Relaxed surfaces of Cu3Ge2Ni8Ga4Sn2 (R-3m)

Miller indices refer to the conventional cell with roughly a = 4.1 Å, c = 54.0 Å. A slab's termination, or an adsorbate's site, needn't be the most stable one. Unless it was free, the lattice is the bulk crystal's, which may come from another functional.

A (0001) slab (3 Cu, 4 Ga, 2 Ge, 8 Ni and 2 Sn atoms), relaxed in r2SCAN with the first 9 atoms held:
19
Lattice="4.0263 0 0 -2.0132 3.4869 0 0 0 30.9226" pbc="T T F"
Sn 0 0 5.936
Ni 0 2.325 6.942
Cu 2.013 1.162 7.716
Ni 0 0 8.507
Sn 0 2.325 9.562
Cu 0 0 11.035
Ni 0 2.325 12.154
Ge 2.013 1.162 12.482
Ni 0 0 13.605
Ga 0 2.325 14.561
Ni 2.013 1.162 15.063
Ga 0 0 16.1
Ga 2.013 1.162 17.482
Ni 0 0 18.524
Ga 0 2.325 19.071
Ni 2.013 1.162 19.886
Ni 0 2.325 21.388
Ge 0 0 21.627
Cu 2.013 1.162 22.338

A (0001) slab with H added as an adsorbate (9 Cu, 12 Ga, 6 Ge, 1 H, 24 Ni and 6 Sn atoms), relaxed in r2SCAN with the first 30 atoms held:
58
Lattice="0 6.9738 0 -6.0395 3.4869 0 0 0 30.9226" pbc="T T F"
Cu -2.013 1.162 6.116
Cu -4.026 4.649 6.116
Cu 0 4.649 6.116
Ge 0 0 6.852
Ge -2.013 3.487 6.852
Ge -4.026 6.974 6.852
Ni -4.026 2.325 7.084
Ni 0 2.325 7.084
Ni -2.013 5.812 7.084
Ni -2.013 1.162 8.557
Ni -4.026 4.649 8.557
Ni 0 4.649 8.557
Ga -4.026 2.325 9.412
Ga 0 2.325 9.412
Ga -2.013 5.812 9.412
Ni 0 0 9.91
Ni -2.013 3.487 9.91
Ni -4.026 6.974 9.91
Ga -2.013 1.162 10.945
Ga -4.026 4.649 10.945
Ga 0 4.649 10.945
Ga 0 0 12.333
Ga -2.013 3.487 12.333
Ga -4.026 6.974 12.333
Ni -2.013 1.162 13.367
Ni -4.026 4.649 13.367
Ni 0 4.649 13.367
Ga -4.026 2.325 13.866
Ga 0 2.325 13.866
Ga -2.013 5.812 13.866
Ni -2.016 3.488 14.849
Ni 0 6.971 14.849
Ni -4.026 6.974 14.851
Ge -4.03 4.648 15.917
Ge -0.002 4.645 15.916
Ge -2.014 8.135 15.918
Ni -0.003 2.322 16.281
Ni -2.016 5.809 16.281
Ni -4.029 9.296 16.281
Cu -0.005 0.008 17.402
Cu -2.01 3.476 17.403
Cu -4.034 6.966 17.406
Sn -6.038 5.816 18.908
Sn -2.016 5.801 18.88
Sn -4.038 9.293 18.88
Ni -2.031 3.48 19.935
Ni -4.014 6.974 19.941
Ni -0.009 6.968 19.934
Cu -1.996 1.167 20.695
Cu -0.007 4.62 20.686
Cu -4.054 4.651 20.695
Ni -2.026 5.802 21.466
Ni -4.028 9.286 21.465
Ni -0.016 2.301 21.612
Sn -2.092 3.522 22.501
Sn -0.006 6.869 22.496
Sn -3.953 7.013 22.51
H -5.86 6.094 23.081

A (0001) slab with H added as an adsorbate (9 Cu, 12 Ga, 6 Ge, 1 H, 24 Ni and 6 Sn atoms), relaxed in r2SCAN with the first 30 atoms held:
58
Lattice="0 6.9738 0 -6.0395 3.4869 0 0 0 30.9226" pbc="T T F"
Cu -2.013 1.162 6.116
Cu -4.026 4.649 6.116
Cu 0 4.649 6.116
Ge 0 0 6.852
Ge -2.013 3.487 6.852
Ge -4.026 6.974 6.852
Ni -4.026 2.325 7.084
Ni 0 2.325 7.084
Ni -2.013 5.812 7.084
Ni -2.013 1.162 8.557
Ni -4.026 4.649 8.557
Ni 0 4.649 8.557
Ga -4.026 2.325 9.412
Ga 0 2.325 9.412
Ga -2.013 5.812 9.412
Ni 0 0 9.91
Ni -2.013 3.487 9.91
Ni -4.026 6.974 9.91
Ga -2.013 1.162 10.945
Ga -4.026 4.649 10.945
Ga 0 4.649 10.945
Ga 0 0 12.333
Ga -2.013 3.487 12.333
Ga -4.026 6.974 12.333
Ni -2.013 1.162 13.367
Ni -4.026 4.649 13.367
Ni 0 4.649 13.367
Ga -4.026 2.325 13.866
Ga 0 2.325 13.866
Ga -2.013 5.812 13.866
Ni 0 0 14.842
Ni -2.013 3.487 14.838
Ni -4.026 6.974 14.838
Ge -2.019 1.166 15.934
Ge 0 4.642 15.934
Ge -4.02 4.653 15.934
Ni -4.035 2.329 16.276
Ni 0 2.315 16.276
Ni -2.005 5.816 16.276
Cu 0 0 17.422
Cu -2.013 3.487 17.392
Cu -4.026 6.974 17.392
Sn -4.026 2.324 18.879
Sn 0 2.325 18.879
Sn -2.014 5.811 18.879
Ni -2.013 3.487 19.924
Ni -4.026 6.974 19.924
Ni 0 0 19.995
Cu -2.015 1.163 20.777
Cu 0 4.647 20.777
Cu -4.025 4.65 20.777
Ni -4.027 2.325 21.469
Ni 0 2.324 21.469
Ni -2.013 5.812 21.469
Sn -2.013 3.487 22.502
Sn -4.026 6.974 22.502
Sn 0 0 22.563
H 0 0 24.282

A (0001) slab with H added as an adsorbate (9 Cu, 12 Ga, 6 Ge, 1 H, 24 Ni and 6 Sn atoms), relaxed in r2SCAN with the first 27 atoms held:
58
Lattice="0 6.9738 0 -6.0395 3.4869 0 0 0 30.9226" pbc="T T F"
Sn 0 0 5.936
Sn -2.013 3.487 5.936
Sn -4.026 6.974 5.936
Ni -4.026 2.325 6.942
Ni 0 2.325 6.942
Ni -2.013 5.812 6.942
Cu -2.013 1.162 7.716
Cu -4.026 4.649 7.716
Cu 0 4.649 7.716
Ni 0 0 8.507
Ni -2.013 3.487 8.507
Ni -4.026 6.974 8.507
Sn -4.026 2.325 9.562
Sn 0 2.325 9.562
Sn -2.013 5.812 9.562
Cu 0 0 11.035
Cu -2.013 3.487 11.035
Cu -4.026 6.974 11.035
Ni -4.026 2.325 12.154
Ni 0 2.325 12.154
Ni -2.013 5.812 12.154
Ge -2.013 1.162 12.482
Ge -4.026 4.649 12.482
Ge 0 4.649 12.482
Ni 0 0 13.605
Ni -2.013 3.487 13.605
Ni -4.026 6.974 13.605
Ga -6.037 5.811 14.563
Ga -2.016 5.811 14.563
Ga -4.026 9.296 14.561
Ni -2.008 1.164 15.058
Ni -4.026 4.643 15.066
Ni -0.005 4.651 15.058
Ga -2.01 3.487 16.103
Ga -4.026 6.97 16.086
Ga -0.003 6.974 16.103
Ga -2.013 1.171 17.469
Ga -4.026 4.624 17.478
Ga -0.001 4.658 17.469
Ni -4.026 6.996 18.475
Ni -6.036 3.484 18.55
Ni -2.016 3.484 18.55
Ga -6.008 5.823 19.072
Ga -2.045 5.823 19.072
Ga -4.026 9.282 19.187
Ni -2.005 1.167 19.867
Ni -4.026 4.662 19.878
Ni -0.009 4.654 19.867
Ge -1.998 3.229 21.244
Ge -0.016 6.716 21.244
Ni -5.979 5.548 21.4
Ni -2.074 5.548 21.4
Ni -4.026 8.92 21.621
Ge -4.026 6.622 22.062
Cu -4.026 4.234 22.334
Cu -0.086 4.355 22.297
Cu -1.927 7.842 22.297
H -4.026 2.683 22.995

A (0001) slab (9 Cu, 12 Ga, 6 Ge, 24 Ni and 6 Sn atoms), relaxed in r2SCAN with the first 27 atoms held:
57
Lattice="0 6.9738 0 -6.0395 3.4869 0 0 0 30.9226" pbc="T T F"
Sn 0 0 5.936
Sn -2.013 3.487 5.936
Sn -4.026 6.974 5.936
Ni -4.026 2.325 6.942
Ni 0 2.325 6.942
Ni -2.013 5.812 6.942
Cu -2.013 1.162 7.716
Cu -4.026 4.649 7.716
Cu 0 4.649 7.716
Ni 0 0 8.507
Ni -2.013 3.487 8.507
Ni -4.026 6.974 8.507
Sn -4.026 2.325 9.562
Sn 0 2.325 9.562
Sn -2.013 5.812 9.562
Cu 0 0 11.035
Cu -2.013 3.487 11.035
Cu -4.026 6.974 11.035
Ni -4.026 2.325 12.154
Ni 0 2.325 12.154
Ni -2.013 5.812 12.154
Ge -2.013 1.162 12.482
Ge -4.026 4.649 12.482
Ge 0 4.649 12.482
Ni 0 0 13.605
Ni -2.013 3.487 13.605
Ni -4.026 6.974 13.605
Ga -4.026 2.326 14.573
Ga 0 2.326 14.573
Ga -2.013 5.813 14.573
Ni -2.013 1.164 15.044
Ni -4.026 4.651 15.044
Ni 0 4.651 15.044
Ga 0 0.003 16.114
Ga -2.013 3.49 16.114
Ga -4.026 6.976 16.114
Ga -2.014 1.167 17.457
Ga -4.026 4.651 17.457
Ga -6.038 8.141 17.457
Ni -6.039 3.491 18.539
Ni -2.014 3.491 18.539
Ni -4.026 6.979 18.539
Ga -4.026 2.33 19.429
Ga 0 2.33 19.417
Ga -2.013 5.816 19.417
Ni -2.012 1.166 19.798
Ni -4.026 4.656 19.798
Ni -0.001 4.653 19.798
Ni -6.037 3.496 21.138
Ni -2.016 3.496 21.138
Ni -4.026 6.987 21.137
Cu -6.038 5.824 22.045
Cu -2.014 5.824 22.045
Ge -2.012 1.175 22.121
Cu -4.026 2.335 22.06
Ge -4.026 4.66 22.121
Ge -0.001 4.662 22.121

A (0001) slab with CH3 added as an adsorbate (1 C, 9 Cu, 12 Ga, 6 Ge, 3 H, 24 Ni and 6 Sn atoms), relaxed in r2SCAN with the first 30 atoms held:
61
Lattice="0 6.9738 0 -6.0395 3.4869 0 0 0 30.9226" pbc="T T F"
Cu -2.013 1.162 6.116
Cu -4.026 4.649 6.116
Cu 0 4.649 6.116
Ge 0 0 6.852
Ge -2.013 3.487 6.852
Ge -4.026 6.974 6.852
Ni -4.026 2.325 7.084
Ni 0 2.325 7.084
Ni -2.013 5.812 7.084
Ni -2.013 1.162 8.557
Ni -4.026 4.649 8.557
Ni 0 4.649 8.557
Ga -4.026 2.325 9.412
Ga 0 2.325 9.412
Ga -2.013 5.812 9.412
Ni 0 0 9.91
Ni -2.013 3.487 9.91
Ni -4.026 6.974 9.91
Ga -2.013 1.162 10.945
Ga -4.026 4.649 10.945
Ga 0 4.649 10.945
Ga 0 0 12.333
Ga -2.013 3.487 12.333
Ga -4.026 6.974 12.333
Ni -2.013 1.162 13.367
Ni -4.026 4.649 13.367
Ni 0 4.649 13.367
Ga -4.026 2.325 13.866
Ga 0 2.325 13.866
Ga -2.013 5.812 13.866
Ni 0 0 14.841
Ni -2.013 3.487 14.838
Ni -4.026 6.974 14.838
Ge -2.019 1.166 15.933
Ge 0 4.643 15.933
Ge -4.02 4.653 15.933
Ni -4.034 2.33 16.274
Ni 0 2.316 16.274
Ni -2.005 5.817 16.274
Cu 0 0.001 17.42
Cu -2.013 3.488 17.392
Cu -4.026 6.975 17.392
Sn -4.025 2.325 18.876
Sn 0.001 2.327 18.876
Sn -2.013 5.812 18.876
Ni -2.013 3.488 19.923
Ni -4.026 6.975 19.923
Ni -6.039 3.488 19.989
Cu -2.012 1.163 20.774
Cu -4.026 4.65 20.775
Cu -6.039 8.138 20.774
Ni -4.023 2.324 21.462
Ni 0 2.328 21.462
Ni -2.015 5.811 21.462
Sn -2.013 3.488 22.502
Sn -4.026 6.975 22.502
Sn -6.039 3.488 22.559
C -6.039 3.488 24.723
H -0.892 0.517 25.068
H -5.145 4.004 25.068
H 0.001 5.943 25.069

A (0001) slab with CH3 added as an adsorbate (1 C, 9 Cu, 12 Ga, 6 Ge, 3 H, 24 Ni and 6 Sn atoms), relaxed in r2SCAN with the first 27 atoms held:
61
Lattice="0 6.9738 0 -6.0395 3.4869 0 0 0 30.9226" pbc="T T F"
Sn 0 0 5.936
Sn -2.013 3.487 5.936
Sn -4.026 6.974 5.936
Ni -4.026 2.325 6.942
Ni 0 2.325 6.942
Ni -2.013 5.812 6.942
Cu -2.013 1.162 7.716
Cu -4.026 4.649 7.716
Cu 0 4.649 7.716
Ni 0 0 8.507
Ni -2.013 3.487 8.507
Ni -4.026 6.974 8.507
Sn -4.026 2.325 9.562
Sn 0 2.325 9.562
Sn -2.013 5.812 9.562
Cu 0 0 11.035
Cu -2.013 3.487 11.035
Cu -4.026 6.974 11.035
Ni -4.026 2.325 12.154
Ni 0 2.325 12.154
Ni -2.013 5.812 12.154
Ge -2.013 1.162 12.482
Ge -4.026 4.649 12.482
Ge 0 4.649 12.482
Ni 0 0 13.605
Ni -2.013 3.487 13.605
Ni -4.026 6.974 13.605
Ga -4.026 2.326 14.564
Ga -6.038 5.811 14.564
Ga -2.015 5.811 14.564
Ni -2.013 1.162 15.054
Ni -4.026 4.649 15.081
Ni 0 4.649 15.054
Ga -6.034 3.49 16.098
Ga -2.019 3.49 16.098
Ga -4.026 6.968 16.098
Ga -2.013 1.162 17.461
Ga -4.026 4.649 17.525
Ga 0 4.649 17.46
Ni -2.011 3.486 18.523
Ni -4.027 6.976 18.523
Ni -0.002 6.973 18.523
Ga -4.026 2.336 19.058
Ga -6.03 5.806 19.058
Ga -2.023 5.806 19.058
Ni -2.013 1.162 19.857
Ni 0 4.649 19.855
Ni -4.026 4.649 20.037
Ni -0.022 2.337 21.362
Ni -1.991 5.824 21.362
Ni -4.026 9.273 21.362
Ge -6.005 3.507 21.559
Ge -2.048 3.506 21.559
Ge -4.026 6.934 21.559
Cu -2.013 1.162 22.296
Cu 0 4.649 22.292
Cu -4.026 4.649 22.575
C -4.026 4.649 24.531
H -4.469 3.718 24.885
H -2.999 4.731 24.885
H -4.611 5.498 24.885
